Relaxed surfaces of Pd3Rh3Te12Cs (P-31m)

Miller indices refer to the conventional cell with roughly a = 6.9 Å, c = 24.2 Å. A slab's termination, or an adsorbate's site, needn't be the most stable one. Unless it was free, the lattice is the bulk crystal's, which may come from another functional.

A (0001) slab (2 Cs, 6 Pd, 6 Rh and 24 Te atoms), relaxed in r2SCAN:
38
Lattice="6.9529 0 0 -3.4765 6.0214 0 0 0 40.6332" pbc="T T F"
Cs 3.476 2.007 8.275
Te -1.101 2.006 10.974
Te 2.29 4.065 10.974
Te -1.189 5.972 10.974
Rh 3.476 2.007 12.286
Rh 0 0 12.357
Rh 0 4.014 12.354
Te 4.622 0.022 13.633
Te 1.185 2.008 13.633
Te 4.623 3.992 13.633
Te 2.32 0.004 16.256
Te 5.789 2.007 16.256
Te 2.32 4.01 16.256
Pd 0 0 17.648
Pd 0 4.014 17.648
Pd 3.476 2.007 17.651
Te 1.157 2.008 19.028
Te -2.316 4.016 19.028
Te 1.159 6.019 19.028
Te 2.317 0.002 21.606
Te 5.793 2.006 21.606
Te 2.32 4.014 21.606
Pd 0 0 22.985
Pd 3.476 2.007 22.986
Pd 0 4.014 22.982
Te 1.156 2.011 24.377
Te -2.313 4.015 24.377
Te 1.157 6.017 24.377
Te -1.147 2.03 27
Te 2.292 4.013 27
Te -1.145 6 27
Rh 0 0 28.276
Rh 3.476 2.007 28.279
Rh 0 4.014 28.348
Te 4.665 0.05 29.659
Te 1.187 1.957 29.659
Te 4.577 4.015 29.659
Cs 0 4.014 32.359

A (0001) slab with OH added as an adsorbate (2 Cs, 1 H, 1 O, 6 Pd, 6 Rh and 24 Te atoms), relaxed in r2SCAN with the first 19 atoms held:
40
Lattice="6.9529 0 0 -3.4765 6.0214 0 0 0 40.6332" pbc="T T F"
Cs 3.476 2.007 7.025
Te -1.101 2.006 9.724
Te 2.29 4.065 9.724
Te -1.189 5.972 9.724
Rh 3.476 2.007 11.036
Rh 0 0 11.107
Rh 0 4.014 11.104
Te 4.622 0.022 12.383
Te 1.185 2.008 12.383
Te 4.623 3.992 12.383
Te 2.32 0.004 15.006
Te 5.789 2.007 15.006
Te 2.32 4.01 15.006
Pd 0 0 16.398
Pd 3.476 2.007 16.401
Pd 0 4.014 16.398
Te 1.157 2.008 17.778
Te -2.316 4.016 17.778
Te 1.159 6.019 17.778
Te 2.318 0.019 20.383
Te -1.159 2.025 20.381
Te 2.321 4.032 20.385
Pd 0 0.019 21.768
Pd 3.476 2.022 21.769
Pd 0.005 4.032 21.766
Te 4.636 0.015 23.146
Te 1.161 2.026 23.146
Te -2.314 4.032 23.159
Te 2.348 0.003 25.797
Te -1.162 2.056 25.819
Te 2.264 4.009 25.795
Rh 6.943 0.01 27.099
Rh 3.439 2.004 27.162
Rh 0.033 4.04 27.224
Te 4.583 4.041 28.264
Te 4.68 0.06 28.509
Te 1.16 1.947 28.501
H 3.755 5.264 30.3
O 4.247 4.434 30.374
Cs -0.006 4.01 31.244

A (0001) slab with O2H added as an adsorbate (2 Cs, 1 H, 2 O, 6 Pd, 6 Rh and 24 Te atoms), relaxed in r2SCAN with the first 19 atoms held:
41
Lattice="6.9529 0 0 -3.4765 6.0214 0 0 0 40.6332" pbc="T T F"
Cs 3.476 2.007 7.025
Te -1.101 2.006 9.724
Te 2.29 4.065 9.724
Te -1.189 5.972 9.724
Rh 3.476 2.007 11.036
Rh 0 0 11.107
Rh 0 4.014 11.104
Te 4.622 0.022 12.383
Te 1.185 2.008 12.383
Te 4.623 3.992 12.383
Te 2.32 0.004 15.006
Te 5.789 2.007 15.006
Te 2.32 4.01 15.006
Pd 0 0 16.398
Pd 3.476 2.007 16.401
Pd 0 4.014 16.398
Te 1.157 2.008 17.778
Te -2.316 4.016 17.778
Te 1.159 6.019 17.778
Te 2.328 0.005 20.379
Te -1.15 2.01 20.381
Te 2.328 4.019 20.379
Pd 0.01 0.006 21.764
Pd 3.482 2.016 21.765
Pd 0.006 4.016 21.763
Te 1.163 2.014 23.142
Te -2.312 4.02 23.141
Te 4.642 0.007 23.158
Te -1.12 2.044 25.777
Te 2.317 4.005 25.789
Te -1.129 6.002 25.8
Rh 0.026 0.011 27.123
Rh 3.494 2.036 27.129
Rh 0.007 3.978 27.197
Te 4.669 0.045 28.25
Te 1.204 1.96 28.484
Te 4.615 4.024 28.477
H 3.226 5.651 30.298
O 4.96 0.445 30.429
O 2.52 5.589 30.97
Cs 0.035 3.978 31.304
